Relaxed structures: P-3m1 SrMg2Bi2(10-11) on I-42m Zr3GeO8(103)

1 cell of SrMg2Bi2(10-11) on 1 of Zr3GeO8(103), with [1-210] along [010]; the film is strained by +4.4% and +2.1% in the plane and −1.3% along its normal. The learned potential PET-MAD placed the film on the substrate, for up to three pairs of terminations. DFT then relaxed up to 6 Å on each side of the interface, with the rest of the substrate held and the rest of the film rigid, and the same atoms of each slab alone.

The strained slab of P-3m1 SrMg2Bi2(10-11) alone (12 Bi, 12 Mg and 6 Sr atoms), relaxed in r2SCAN+rVV10:
30
Lattice="5.0088 0 0 -2.5044 9.1527 0 0 0 33.6" pbc="T T F"
Mg -1.62 8.414 7.188
Bi 0.884 6.946 7.36
Sr 3.39 4.46 7.799
Bi 0.887 2.036 7.867
Mg 3.391 0.615 8.773
Mg 0.88 6.556 10.294
Bi 3.384 5.049 11.077
Sr 0.881 2.53 11.323
Bi 3.384 0.074 11.645
Mg -1.625 7.721 12.388
Mg 3.386 4.583 13.97
Bi 0.881 3.077 14.712
Sr 3.384 0.593 14.994
Bi -1.625 7.26 15.276
Mg 0.879 5.754 16.019
Mg 0.882 2.616 17.602
Bi 3.385 1.111 18.344
Sr -1.625 7.779 18.626
Bi 0.879 5.294 18.908
Mg 3.383 3.788 19.651
Mg 3.386 0.649 21.233
Bi -1.624 8.297 21.976
Sr 0.879 5.813 22.258
Bi 3.384 3.302 22.543
Mg 0.882 1.787 23.341
Mg -1.617 7.739 24.85
Bi 0.885 6.333 25.701
Sr 3.394 3.907 25.839
Bi 0.889 1.399 26.252
Mg 0.886 9.092 26.4

The interface (12 Bi, 7 Ge, 12 Mg, 56 O, 6 Sr and 21 Zr atoms), relaxed in r2SCAN+rVV10:
114
Lattice="5.0088 0 0 -2.5044 9.1527 0 0 0 53.76" pbc="T T F"
O 3.811 2.054 6.616
O 1.637 8.246 7.036
O 3.285 4.545 7.167
Ge 4.673 0.73 7.284
O -0.862 7.387 7.257
Zr 2.576 6.287 7.705
O 1.293 1.075 7.849
Zr 2.646 2.912 8.125
O 1.15 4.529 8.312
Zr -0.034 8.286 8.754
O 3.725 0.906 8.917
O 1.435 6.98 9.305
O -1.155 6.138 9.505
Ge 0.055 4.817 9.642
O 4 3.383 9.757
O 1.601 2.551 10.143
O -1.488 8.637 10.206
Zr 0.046 1.278 10.486
O 1.047 5.133 11.088
Zr 2.48 6.908 11.135
O 1.149 8.67 11.243
Zr 2.482 3.353 11.816
O 3.474 5.135 11.928
O 4.023 1.999 12.057
O 1.435 1.216 12.395
Ge 0 8.956 12.554
O -1.069 7.543 12.713
O 1.519 6.76 13.051
O 0.986 3.617 13.183
Zr 0 5.407 13.269
O 3.573 0.145 13.934
Zr 0 1.859 13.984
O 3.573 3.572 14.035
Zr 2.504 7.463 14.699
O 0.986 0.101 14.786
O -0.986 6.111 14.918
O 1.435 5.327 15.256
Ge 2.504 3.915 15.414
O 1.435 2.502 15.573
O 4.023 1.719 15.911
O 0.986 7.729 16.043
Zr 2.504 0.366 16.13
O 3.573 4.257 16.794
Zr 0 5.971 16.845
O -1.435 7.684 16.895
Zr 0 2.422 17.56
O 0.986 4.212 17.646
O 1.519 1.07 17.778
O 3.94 0.286 18.116
Ge 2.504 8.026 18.275
O 1.435 6.614 18.434
O -0.986 5.83 18.772
O 3.49 2.688 18.904
Zr 2.504 4.478 18.99
Zr 2.504 0.929 19.705
O -1.435 8.369 19.655
O 1.069 2.643 19.756
Zr 0 6.534 20.42
O 0.985 8.324 20.507
O 1.519 5.181 20.639
O -1.079 4.402 20.96
Ge -0.008 2.992 21.125
O 3.962 1.569 21.282
O 1.547 0.8 21.638
O -1.525 6.792 21.751
Zr 2.552 8.601 21.793
O 1.028 3.341 22.524
Zr 2.465 5.041 22.561
O 1.053 6.704 22.64
O 3.46 3.32 23.302
O 4.053 0.068 23.429
Zr 2.551 1.481 23.355
O -1 8.557 23.834
Ge 0.062 7.151 24.038
O -1.068 5.772 24.169
O 1.509 4.828 24.612
O 1.067 1.816 24.741
Zr -0.088 3.514 24.66
Zr 0.017 0.054 25.335
O 3.583 1.602 25.328
O 1.186 7.417 25.392
Zr 2.674 5.844 25.987
O 3.863 4.147 26.223
O -1.454 7.613 26.3
Mg 2.933 2.499 27.001
Bi 0.191 1.179 28.274
Sr -0.126 7.828 28.364
Bi 2.19 5.266 28.846
Mg -0.249 3.807 29.513
Mg -0.066 0.619 31.133
Bi -0.083 8.298 31.819
Sr 2.38 5.835 32.138
Bi -0.124 3.339 32.397
Mg 2.38 1.833 33.14
Mg -0.122 7.847 34.722
Bi 2.381 6.342 35.465
Sr -0.124 3.858 35.746
Bi 2.38 1.372 36.029
Mg 2.38 9.019 36.771
Mg 2.383 5.88 38.354
Bi -0.123 4.375 39.096
Sr 2.38 1.891 39.378
Bi 2.38 8.558 39.66
Mg -0.124 7.052 40.403
Mg -0.122 3.913 41.986
Bi 2.381 2.408 42.728
Sr 2.38 9.077 43.01
Bi -0.124 6.566 43.295
Mg 2.383 5.051 44.093
Mg 2.389 1.851 45.602
Bi -0.118 0.444 46.453
Sr -0.114 7.172 46.591
Bi 2.39 4.663 47.004
Mg -0.117 3.203 47.152
